Relaxed structures: Fm-3m RbI(100) on P63/mmc Li3P(0001)

3 cells of RbI(100) on 5 of Li3P(0001), with [001] along [1-100]; the film is strained by −0.1% and −3.8% in the plane and +0.4% along its normal. The learned potential PET-MAD placed the film on the substrate, for up to three pairs of terminations. DFT then relaxed up to 6 Å on each side of the interface, with the rest of the substrate held and the rest of the film rigid, and the same atoms of each slab alone.

The interface (15 I, 90 Li, 30 P and 15 Rb atoms), relaxed in r2SCAN+rVV10:
150
Lattice="0 7.3111 0 -10.5526 -3.6555 0 0 0 51.84" pbc="T T F"
Li -8.441 -2.435 6.759
Li -10.551 1.22 6.759
Li -6.33 1.22 6.759
Li -2.109 1.22 6.759
Li -4.22 4.876 6.759
P -6.332 -1.218 7.894
P -8.443 2.437 7.894
P -4.222 2.437 7.894
P -0.001 2.437 7.894
P -2.111 6.093 7.894
Li -8.443 0 8.007
Li -4.221 0 8.007
Li 0 0 8.007
Li -6.332 3.655 8.007
Li -2.111 3.655 8.007
Li -8.444 -2.437 9.183
Li -6.333 1.218 9.183
Li -2.112 1.218 9.183
Li -4.223 4.874 9.183
Li -0.002 4.874 9.183
Li -6.334 -1.218 10.418
Li -8.444 2.437 10.418
Li -4.223 2.437 10.418
Li -0.002 2.437 10.418
Li -2.113 6.093 10.418
P -8.442 -2.437 11.657
Li -8.442 0 11.657
Li -4.221 0 11.657
Li 0 0 11.657
P -6.332 1.219 11.657
P -2.111 1.219 11.657
Li -6.332 3.656 11.657
Li -2.111 3.656 11.657
P -4.221 4.874 11.657
P 0 4.874 11.657
Li -6.332 -1.218 12.908
Li -8.442 2.437 12.908
Li -4.221 2.437 12.908
Li 0 2.437 12.908
Li -2.111 6.093 12.908
Li -8.442 -2.437 14.172
Li -6.332 1.219 14.172
Li -2.111 1.219 14.172
Li -4.221 4.874 14.172
Li 0 4.874 14.172
P -6.332 -1.218 15.424
Li -8.442 0 15.424
Li -4.221 0 15.424
Li 0 0 15.424
P -8.442 2.437 15.424
P -4.221 2.437 15.424
P 0 2.437 15.424
Li -6.332 3.656 15.424
Li -2.111 3.656 15.424
P -2.111 6.093 15.424
Li -8.442 -2.437 16.675
Li -6.332 1.219 16.675
Li -2.111 1.219 16.675
Li -4.221 4.874 16.675
Li 0 4.874 16.675
Li -6.332 -1.218 17.939
Li -8.442 2.437 17.939
Li -4.221 2.437 17.939
Li 0 2.437 17.939
Li -2.111 6.093 17.939
P -8.442 -2.437 19.19
Li -8.442 0 19.19
Li -4.221 0 19.19
Li 0 0 19.19
P -6.332 1.219 19.19
P -2.111 1.219 19.19
Li -6.332 3.656 19.19
Li -2.111 3.656 19.19
P -4.221 4.874 19.19
P 0 4.874 19.19
Li -6.332 -1.218 20.442
Li -8.442 2.437 20.442
Li -4.221 2.437 20.442
Li 0 2.437 20.442
Li -2.111 6.093 20.442
Li -8.442 -2.437 21.706
Li -6.332 1.219 21.706
Li -2.111 1.219 21.706
Li -4.221 4.874 21.706
Li 0 4.874 21.706
Li -4.223 0.008 22.835
P -6.327 -1.211 22.926
Li -8.44 -0.004 22.945
P -2.121 6.096 22.947
Li -0.012 7.305 22.932
P -8.449 2.439 22.952
P -4.225 2.434 22.958
P -0.002 2.436 22.953
Li -6.34 3.661 22.968
Li -2.108 3.655 22.975
Li -8.538 -2.448 24.214
Li -10.495 1.222 24.221
Li -6.334 1.235 24.188
Li -2.116 1.211 24.191
Li -4.218 4.907 24.157
Li -6.469 -1.324 25.387
Li -8.422 2.465 25.482
Li -0.064 2.473 25.486
Li -4.196 2.602 25.517
Li -1.996 5.993 25.461
Li -4.247 0.008 25.935
P -4.236 4.941 26.637
Li -8.451 0.018 26.658
Li -0.018 0.023 26.698
P -6.339 1.208 26.682
P -2.136 1.232 26.689
P -8.441 -2.403 26.772
P -10.549 1.255 26.789
Li -6.285 3.658 26.817
Li -2.165 3.692 26.882
Li -6.041 -1.067 27.714
Li -2.609 6.366 27.817
Li -4.253 1.572 27.928
Li -8.37 2.524 27.939
Li -0.027 2.534 27.956
Rb -7.748 -0.376 30.428
I -4.135 0.006 30.394
Rb -4.134 3.734 30.415
Rb -0.538 6.819 30.385
I -7.608 3.23 30.643
I -0.675 3.119 30.675
I -7.614 -0.319 34.103
Rb -4.104 -0.157 34.111
I -4.109 3.498 34.093
I -0.6 6.941 34.092
Rb -7.632 3.34 34.196
Rb -0.586 3.292 34.209
Rb -7.621 -0.284 37.797
I -4.103 -0.284 37.797
I -7.621 3.372 37.797
Rb -4.103 3.372 37.797
I -0.586 3.372 37.797
Rb -0.586 7.027 37.797
I -7.623 -0.283 41.466
Rb -4.093 -0.275 41.473
Rb -7.611 3.381 41.473
I -4.105 3.373 41.466
Rb -0.576 3.381 41.473
I -0.588 7.028 41.466
Rb -7.62 -0.281 45.125
I -4.103 -0.282 45.145
I -7.621 3.373 45.145
Rb -4.102 3.374 45.125
I -0.586 3.373 45.145
Rb -0.585 7.03 45.125

The strained slab of Fm-3m RbI(100) alone (15 I and 15 Rb atoms), relaxed in r2SCAN+rVV10:
30
Lattice="0 7.3111 0 -10.5526 -3.6555 0 0 0 28" pbc="T T F"
Rb -7.587 -0.284 6.686
I -4.069 -0.303 6.651
Rb -4.068 3.348 6.688
I -7.583 3.372 6.656
I -0.552 3.369 6.651
Rb -0.55 7.022 6.675
I -7.589 -0.29 10.345
Rb -4.075 -0.321 10.323
I -4.082 3.338 10.338
Rb -0.558 3.347 10.335
Rb -7.595 3.369 10.341
I -0.563 7.004 10.334
Rb -7.595 -0.314 14.002
I -4.078 -0.314 14.002
I -7.595 3.342 14.002
Rb -4.078 3.342 14.002
I -0.56 3.342 14.002
Rb -0.56 6.998 14.002
I -7.597 -0.313 17.671
Rb -4.067 -0.305 17.678
I -4.079 3.343 17.671
Rb -7.585 3.351 17.678
Rb -0.55 3.351 17.678
I -0.562 6.998 17.671
Rb -7.594 -0.311 21.329
I -4.078 -0.312 21.349
I -7.595 3.344 21.349
Rb -4.077 3.344 21.329
I -0.56 3.344 21.349
Rb -0.559 7 21.329
